Relaxed structures: R-3m GeSb2Te4(0001) on Pnma CuSbS2(100)

7 cells of GeSb2Te4(0001) on 2 of CuSbS2(100), with [10-10] along [010]; the film is strained by +2.2% and −3.3% in the plane and +0.8% along its normal. The learned potential PET-MAD placed the film on the substrate, for up to three pairs of terminations. DFT then relaxed up to 6 Å on each side of the interface, with the rest of the substrate held and the rest of the film rigid, and the same atoms of each slab alone.

The interface (32 Cu, 14 Ge, 64 S, 60 Sb and 56 Te atoms), relaxed in r2SCAN+rVV10:
226
Lattice="-7.5376 0 0 -3.7688 -14.4152 0 0 0 64" pbc="T T F"
S -6.591 -4.425 6.794
S -2.822 -4.425 6.794
Sb -10.421 -13.601 7.09
Sb -6.653 -13.601 7.09
S -4.714 -1.076 7.182
S -0.945 -1.076 7.182
Sb -8.475 -6.009 7.44
Sb -4.707 -6.009 7.44
Cu -6.598 -2.456 7.852
Cu -2.83 -2.456 7.852
S -8.501 -12.278 8.421
S -4.732 -12.278 8.421
S -6.593 -8.844 8.442
S -2.824 -8.844 8.442
Cu -8.477 -10.08 8.461
Cu -4.708 -10.08 8.461
S -8.477 -5.734 9.875
S -4.708 -5.734 9.875
S -6.599 -2.544 10.094
S -2.831 -2.544 10.094
Sb -4.718 -0.88 10.577
Sb -0.949 -0.88 10.577
Cu -8.478 -11.921 10.693
Cu -4.71 -11.921 10.693
Cu -6.591 -4.739 10.719
Cu -2.822 -4.739 10.719
Sb -6.598 -8.15 10.779
Sb -2.829 -8.15 10.779
S -10.363 -12.986 11.476
S -6.595 -12.986 11.476
S -8.482 -9.786 11.482
S -4.713 -9.786 11.482
S -6.595 -4.637 12.983
S -2.827 -4.637 12.983
S -4.711 -1.401 12.977
S -0.942 -1.401 12.977
Sb -8.48 -6.291 13.595
Sb -4.711 -6.291 13.595
Cu -8.48 -9.692 13.74
Cu -4.711 -9.692 13.74
Cu -6.595 -2.484 13.732
Cu -2.827 -2.484 13.732
Sb -10.364 -13.499 13.876
Sb -6.595 -13.499 13.876
S -8.48 -11.845 14.488
S -4.711 -11.845 14.488
S -6.595 -8.608 14.494
S -2.827 -8.608 14.494
S -8.48 -5.807 15.999
S -4.711 -5.807 15.999
S -6.595 -2.571 16.005
S -2.827 -2.571 16.005
Sb -4.711 -0.916 16.616
Sb -0.942 -0.916 16.616
Cu -8.48 -11.931 16.761
Cu -4.711 -11.931 16.761
Cu -6.595 -4.723 16.753
Cu -2.827 -4.723 16.753
Sb -6.595 -8.124 16.898
Sb -2.827 -8.124 16.898
S -10.364 -13.014 17.515
S -6.595 -13.014 17.515
S -8.48 -9.778 17.509
S -4.711 -9.778 17.509
S -6.595 -4.637 19.026
S -2.827 -4.637 19.026
S -4.711 -1.401 19.02
S -0.942 -1.401 19.02
Sb -8.48 -6.291 19.638
Sb -4.711 -6.291 19.638
Cu -8.48 -9.692 19.783
Cu -4.711 -9.692 19.783
Cu -6.595 -2.484 19.774
Cu -2.827 -2.484 19.774
Sb -10.364 -13.499 19.919
Sb -6.595 -13.499 19.919
S -8.48 -11.845 20.53
S -4.711 -11.845 20.53
S -6.595 -8.608 20.537
S -2.827 -8.608 20.537
S -8.48 -5.807 22.041
S -4.711 -5.807 22.041
S -6.595 -2.571 22.047
S -2.827 -2.571 22.047
Sb -4.711 -0.916 22.659
Sb -0.942 -0.916 22.659
Cu -8.48 -11.931 22.804
Cu -4.711 -11.931 22.804
Cu -6.595 -4.723 22.795
Cu -2.827 -4.723 22.795
Sb -6.595 -8.124 22.94
Sb -2.827 -8.124 22.94
S -10.364 -13.014 23.558
S -6.595 -13.014 23.558
S -8.48 -9.778 23.552
S -4.711 -9.778 23.552
S -2.863 -4.673 25.065
S -6.639 -4.632 25.081
S -4.742 -1.436 25.064
S -0.971 -1.427 25.062
Cu -8.453 -9.702 25.815
Cu -4.702 -9.68 25.81
Sb -8.54 -6.307 25.774
Sb -4.794 -6.294 25.782
Cu -2.847 -2.527 25.787
Cu -6.64 -2.499 25.854
Sb -10.326 -13.502 25.96
Sb -6.55 -13.55 25.962
S -8.43 -11.875 26.489
S -4.658 -11.85 26.467
S -6.582 -8.651 26.644
S -2.808 -8.638 26.594
S -3.241 -2.358 28.045
S -8.52 -5.665 28.144
S -4.854 -5.643 28.142
Cu -2.894 -4.532 28.206
Cu -6.696 -4.306 28.164
S -6.989 -2.132 28.17
Cu -8.304 -12.254 28.748
Cu -4.45 -12.106 28.727
Sb -2.732 -8.412 29.038
Sb -6.527 -8.399 29.085
S -6.27 -13.385 29.185
Sb -1.693 -1.236 29.545
S -10.168 -13.156 29.627
S -8.406 -10.052 29.566
S -4.609 -10.005 29.627
Sb -5.373 -0.907 29.641
Te -6.954 -5.457 32.53
Te -3.18 -3.391 32.514
Te -6.991 -13.643 32.607
Te -3.189 -11.579 32.619
Te -3.169 -7.505 32.592
Te -6.918 -1.335 32.553
Te -6.884 -9.567 32.658
Sb -4.492 -13.64 34.308
Sb -8.277 -11.622 34.344
Sb -4.45 -9.556 34.318
Sb -8.198 -7.502 34.3
Sb -4.463 -5.432 34.261
Sb -8.236 -3.417 34.258
Sb -4.437 -1.321 34.279
Te -9.541 -13.688 36.301
Te -5.745 -11.632 36.305
Te -5.779 -7.47 36.335
Te -2.016 -5.422 36.292
Te -5.798 -3.388 36.31
Te -2.01 -1.33 36.31
Te -9.509 -9.539 36.352
Ge -7.08 -13.676 38.001
Ge -3.311 -11.617 38.001
Ge -7.08 -9.558 38.001
Ge -3.311 -7.498 38.001
Ge -7.08 -5.439 38.001
Ge -3.311 -3.38 38.001
Ge -7.08 -1.321 38.001
Te -4.577 -13.676 39.7
Te -8.346 -11.617 39.7
Te -4.577 -9.557 39.7
Te -8.346 -7.498 39.7
Te -4.577 -5.439 39.7
Te -8.346 -3.379 39.7
Te -4.577 -1.32 39.7
Sb -9.627 -13.677 41.724
Sb -5.859 -11.618 41.724
Sb -9.627 -9.558 41.724
Sb -5.859 -7.499 41.724
Sb -2.09 -5.44 41.724
Sb -5.859 -3.38 41.724
Sb -2.09 -1.321 41.724
Te -7.135 -13.675 43.433
Te -3.366 -11.616 43.433
Te -7.135 -9.556 43.433
Te -3.366 -7.497 43.433
Te -7.135 -5.438 43.433
Te -3.366 -3.378 43.433
Te -7.135 -1.319 43.433
Te -4.507 -13.676 46.43
Te -8.275 -11.617 46.43
Te -4.507 -9.558 46.43
Te -8.275 -7.498 46.43
Te -4.507 -5.439 46.43
Te -8.275 -3.38 46.43
Te -4.507 -1.32 46.43
Sb -9.556 -13.675 48.141
Sb -5.787 -11.616 48.141
Sb -9.556 -9.556 48.141
Sb -5.787 -7.497 48.141
Sb -2.018 -5.438 48.141
Sb -5.787 -3.379 48.141
Sb -2.018 -1.319 48.141
Te -7.062 -13.675 50.163
Te -3.293 -11.615 50.163
Te -7.062 -9.556 50.163
Te -3.293 -7.497 50.163
Te -7.062 -5.437 50.163
Te -3.293 -3.378 50.163
Te -7.062 -1.319 50.163
Ge -4.567 -13.676 51.864
Ge -8.336 -11.617 51.864
Ge -4.567 -9.558 51.864
Ge -8.336 -7.498 51.864
Ge -4.567 -5.439 51.864
Ge -8.336 -3.38 51.864
Ge -4.567 -1.321 51.864
Te -9.657 -13.673 53.527
Te -5.888 -11.614 53.527
Te -9.657 -9.554 53.527
Te -5.888 -7.495 53.527
Te -2.119 -5.436 53.527
Te -5.888 -3.376 53.527
Te -2.119 -1.317 53.527
Sb -7.197 -13.675 55.553
Sb -3.429 -11.616 55.553
Sb -7.197 -9.557 55.553
Sb -3.429 -7.497 55.553
Sb -7.197 -5.438 55.553
Sb -3.429 -3.379 55.553
Sb -7.197 -1.319 55.553
Te -4.727 -13.675 57.26
Te -8.496 -11.616 57.26
Te -4.727 -9.557 57.26
Te -8.496 -7.497 57.26
Te -4.727 -5.438 57.26
Te -0.958 -3.379 57.26
Te -4.727 -1.32 57.26

The strained slab of R-3m GeSb2Te4(0001) alone (14 Ge, 28 Sb and 56 Te atoms), relaxed in r2SCAN+rVV10:
98
Lattice="-7.5376 0 0 -3.7688 -14.4152 0 0 0 38.4" pbc="T T F"
Te -6.952 -13.687 6.862
Te -3.182 -11.625 6.861
Te -6.951 -9.565 6.86
Te -3.183 -7.508 6.859
Te -6.951 -5.45 6.859
Te -3.182 -3.391 6.859
Te -6.952 -1.332 6.862
Sb -4.46 -13.686 8.564
Sb -8.229 -11.626 8.563
Sb -4.461 -9.567 8.564
Sb -8.23 -7.508 8.564
Sb -4.461 -5.45 8.564
Sb -8.229 -3.393 8.564
Sb -4.461 -1.333 8.564
Te -9.553 -13.686 10.586
Te -5.785 -11.627 10.586
Te -9.553 -9.568 10.586
Te -5.785 -7.508 10.586
Te -2.016 -5.449 10.587
Te -5.785 -3.39 10.586
Te -2.016 -1.331 10.586
Ge -7.098 -13.688 12.269
Ge -3.329 -11.629 12.269
Ge -7.098 -9.57 12.269
Ge -3.329 -7.51 12.269
Ge -7.098 -5.451 12.269
Ge -3.329 -3.392 12.269
Ge -7.098 -1.333 12.269
Te -4.595 -13.688 13.968
Te -8.364 -11.628 13.968
Te -4.595 -9.569 13.968
Te -8.364 -7.51 13.968
Te -4.595 -5.451 13.968
Te -8.364 -3.391 13.968
Te -4.595 -1.332 13.968
Sb -9.645 -13.689 15.993
Sb -5.877 -11.63 15.993
Sb -9.645 -9.57 15.993
Sb -5.877 -7.511 15.993
Sb -2.108 -5.452 15.993
Sb -5.877 -3.392 15.993
Sb -2.108 -1.333 15.993
Te -7.153 -13.687 17.702
Te -3.384 -11.628 17.702
Te -7.153 -9.568 17.702
Te -3.384 -7.509 17.702
Te -7.153 -5.45 17.702
Te -3.384 -3.39 17.702
Te -7.153 -1.331 17.702
Te -4.524 -13.688 20.698
Te -8.293 -11.629 20.698
Te -4.524 -9.57 20.698
Te -8.293 -7.51 20.698
Te -4.524 -5.451 20.698
Te -8.293 -3.392 20.698
Te -4.525 -1.332 20.698
Sb -9.574 -13.687 22.409
Sb -5.805 -11.628 22.409
Sb -9.574 -9.569 22.409
Sb -5.805 -7.509 22.409
Sb -2.036 -5.45 22.409
Sb -5.805 -3.391 22.409
Sb -2.036 -1.331 22.409
Te -7.08 -13.687 24.431
Te -3.311 -11.627 24.431
Te -7.08 -9.568 24.431
Te -3.311 -7.509 24.431
Te -7.08 -5.449 24.431
Te -3.311 -3.39 24.431
Te -7.08 -1.331 24.431
Ge -4.585 -13.688 26.132
Ge -8.354 -11.629 26.132
Ge -4.585 -9.57 26.132
Ge -8.354 -7.51 26.132
Ge -4.585 -5.451 26.132
Ge -8.354 -3.392 26.132
Ge -4.585 -1.333 26.132
Te -9.675 -13.685 27.796
Te -5.906 -11.626 27.796
Te -9.675 -9.566 27.796
Te -5.906 -7.507 27.796
Te -2.137 -5.448 27.796
Te -5.906 -3.388 27.796
Te -2.137 -1.329 27.796
Sb -7.215 -13.687 29.821
Sb -3.446 -11.628 29.821
Sb -7.215 -9.569 29.821
Sb -3.446 -7.509 29.821
Sb -7.215 -5.45 29.821
Sb -3.446 -3.391 29.821
Sb -7.215 -1.331 29.821
Te -4.745 -13.688 31.528
Te -8.514 -11.628 31.528
Te -4.745 -9.569 31.528
Te -8.514 -7.509 31.528
Te -4.745 -5.45 31.528
Te -0.976 -3.391 31.528
Te -4.745 -1.332 31.528
